Ge2Bi2TeSe5 (Cm)

This crystal was modelled from GeBiTe3 (P-31m; itself a constructed crystal) by replacing 83.3% of the Te by Se in an ordered pattern.

Structure relaxed by r2SCAN+D3(BJ) in our DFT code. Also run on that structure: G0W0@r2SCAN (VASP). Relaxed separately: rVV10 (our DFT code).

Computing times, on virtual CPUs of a shared AMD EPYC server
Method | k-points | One run
r2SCAN+D3(BJ) (our DFT code) | 4×4×4 | 88 s on 1 CPU
rVV10 (our DFT code) | 4×4×4 | 70 s on 1 CPU
r2SCAN+rVV10 (VASP) | 4×4×4 | not given
HSE06+D3(BJ) (VASP) | 2×2×2 | not given
Hartree-Fock+SOC (our DFT code) | 2×2×2 | 7.2 min on 2 CPUs
G0W0@r2SCAN (VASP) | 2×2×2 | not given
evGW0@r2SCAN (VASP) | 2×2×2 | not given
One run is the wall time to compute the 10-atom cell from scratch, at fixed geometry with those k-points, plus any analysis of its bands, orbitals and charges, which differs between methods.

The G0W0@r2SCAN gap is rough, as its basis and k-mesh aren't fully converged. Spin-orbit coupling is left out of the properties listed below, though the crystal holds Bi and Te.

The crystal is monoclinic (Cm). Its primitive cell in extended XYZ format, in Å:
10
Lattice="6.9251 0.0336 0.0332 -3.4334 6.0141 0.0332 0.0312 0.054 6.9715" pbc="T T T"
Ge 3.495 6.054 1.25
Ge 3.496 6.055 5.835
Se -1.179 6.025 1.948
Se 1.215 6.076 5.188
Se 5.807 1.992 1.948
Se 4.654 4.09 5.188
Se 2.355 4.078 1.924
Te 1.219 2.112 4.915
Bi 0.016 4.037 0.077
Bi 3.488 2.032 0.077

Property | r2SCAN+D3(BJ) | G0W0@r2SCAN | rVV10
Band gap (eV) | 0.64 | 1.01 | 0.08
Formation energy (eV/atom) | −0.344 | n/a | −0.281
Volume per atom (Å³) | 29.11 | n/a | 29.89
Bulk modulus (GPa) | n/a | n/a | 28

In r2SCAN+D3(BJ) the gap is direct; the valence edge is mainly Se p. The self-consistent evGW0@r2SCAN in the program VASP gives a band gap of 1.04 eV. Hartree-Fock typically makes a semiconductor's gap 5.9 eV too wide. Hartree-Fock+SOC in our DFT code disagrees on the band gap, giving 4.84 eV.

At 0 K, r2SCAN+D3(BJ) finds no imaginary vibration at the zone centre. Its r2SCAN+D3(BJ) energy of mixing from GeBiTe3 and GeBiSe3 in the P-31m structure is +3 meV/atom.